Relaxed surfaces of Nb13S24Ag2 (P3m1)

Miller indices refer to the conventional cell with roughly a = 6.7 Å, c = 20.7 Å. A slab's termination, or an adsorbate's site, needn't be the most stable one. Unless it was free, the lattice is the bulk crystal's, which may come from another functional.

A (0001) slab (4 Ag, 26 Nb and 48 S atoms), relaxed in r2SCAN with the first 36 atoms held:
78
Lattice="6.7285 0 0 0 11.6526 0 0 0 32.8616" pbc="T T F"
Ag 3.364 5.796 12.819
Ag 0 11.622 12.819
S 3.364 1.918 14.423
S 0 7.744 14.423
S 0 1.974 14.467
S 1.632 4.8 14.469
S 5.096 4.8 14.469
S 3.364 7.8 14.467
S 1.732 10.626 14.469
S 4.997 10.626 14.469
Nb 3.364 0.057 16.012
Nb 1.749 2.843 16.019
Nb 4.979 2.843 16.019
Nb 3.364 5.803 15.966
Nb 0 5.883 16.012
Nb 1.615 8.67 16.019
Nb 5.114 8.67 16.019
Nb 0 11.629 15.966
S 0 1.901 17.557
S 3.364 1.914 17.611
S 1.696 4.838 17.551
S 5.033 4.838 17.551
S 0 7.74 17.611
S 3.364 7.728 17.557
S 1.668 10.665 17.551
S 5.06 10.665 17.551
Nb 3.364 5.8 19.145
Nb 0 11.627 19.145
S 1.668 0.937 20.74
S 5.06 0.937 20.74
S 0 3.861 20.679
S 3.364 3.874 20.734
S 1.696 6.763 20.74
S 5.032 6.763 20.74
S 0 9.7 20.734
S 3.364 9.687 20.679
S 1.666 2.857 7.385
S 5.063 2.857 7.385
S 0 5.755 7.377
S 1.698 8.683 7.385
S 5.03 8.683 7.385
S 3.364 11.581 7.377
S 3.364 5.762 7.461
S 0 11.589 7.461
Nb 1.751 0.94 8.936
Nb 4.978 0.94 8.936
Nb 3.364 3.748 8.938
Nb 0 3.821 8.944
Nb 1.613 6.767 8.936
Nb 5.115 6.767 8.936
Nb 0 9.575 8.938
Nb 3.364 9.648 8.944
S 3.364 5.762 10.437
S 0 11.589 10.437
S 1.671 2.853 10.509
S 5.057 2.853 10.509
S 0 5.761 10.516
S 1.693 8.679 10.509
S 5.035 8.679 10.509
S 3.364 11.587 10.516
Nb 1.62 2.926 22.269
Nb 5.108 2.926 22.269
Nb 0 5.726 22.272
Nb 3.364 5.799 22.301
Nb 1.744 8.753 22.269
Nb 4.984 8.753 22.269
Nb 0 11.625 22.301
Nb 3.364 11.553 22.272
S 1.73 0.974 23.831
S 4.999 0.974 23.831
S 3.364 3.803 23.832
S 1.635 6.8 23.831
S 5.094 6.8 23.831
S 0 9.63 23.832
S 0 3.858 23.864
S 3.364 9.684 23.864
Ag 3.364 5.801 25.392
Ag 0 11.628 25.392

A (0001) slab (4 Ag, 26 Nb and 48 S atoms, net moment 0.1 μB), relaxed in r2SCAN with the first 44 atoms held:
78
Lattice="6.7285 0 0 0 11.6526 0 0 0 35.144" pbc="T T F"
S 0 1.901 12.128
S 1.696 4.838 12.122
S 5.033 4.838 12.122
S 3.364 7.728 12.128
S 1.668 10.665 12.122
S 5.06 10.665 12.122
S 3.364 1.914 12.182
S 0 7.74 12.182
Nb 3.364 5.8 13.716
Nb 0 11.627 13.716
S 0 3.861 15.25
S 3.364 9.687 15.25
S 1.668 0.937 15.311
S 5.06 0.937 15.311
S 3.364 3.874 15.305
S 1.696 6.763 15.311
S 5.032 6.763 15.311
S 0 9.7 15.305
Nb 1.614 2.932 16.843
Nb 5.114 2.932 16.843
Nb 0 5.718 16.85
Nb 1.75 8.759 16.843
Nb 4.978 8.759 16.843
Nb 3.364 11.545 16.85
Nb 3.364 5.798 16.896
Nb 0 11.625 16.896
S 1.731 0.975 18.393
S 4.997 0.975 18.393
S 3.364 3.802 18.394
S 0 3.858 18.439
S 1.633 6.802 18.393
S 5.096 6.802 18.393
S 0 9.629 18.394
S 3.364 9.684 18.439
Ag 3.364 5.804 20.043
Ag 0 11.63 20.043
S 1.672 2.883 22.325
S 5.056 2.883 22.325
S 0 5.785 22.329
S 1.692 8.709 22.325
S 5.036 8.709 22.325
S 3.364 11.611 22.329
S 3.364 5.789 22.425
S 0 11.615 22.425
Ag 0 11.634 7.469
S 3.364 1.918 8.998
S 0 1.986 9.029
S 1.668 4.817 9.044
S 5.061 4.817 9.044
S 0 7.743 9.006
S 3.364 7.753 9.044
S 1.735 10.627 9.032
S 4.994 10.627 9.032
Nb 3.364 5.799 10.536
Nb 3.364 0.055 10.59
Nb 1.752 2.856 10.587
Nb 4.976 2.856 10.587
Nb 0 5.871 10.577
Nb 1.628 8.666 10.591
Nb 5.101 8.666 10.591
Nb 0 11.632 10.557
Nb 1.754 0.986 23.902
Nb 4.974 0.986 23.902
Nb 0 3.839 23.894
Nb 3.364 3.769 23.904
Nb 1.627 6.784 23.9
Nb 5.101 6.784 23.9
Nb 0 9.605 23.879
Nb 3.364 9.691 23.876
S 0 0.017 25.402
S 3.364 5.779 25.395
S 1.673 2.889 25.462
S 5.055 2.889 25.462
S 0 5.778 25.46
S 1.734 8.69 25.466
S 4.994 8.69 25.466
S 3.364 11.608 25.467
Ag 0 9.733 27.007
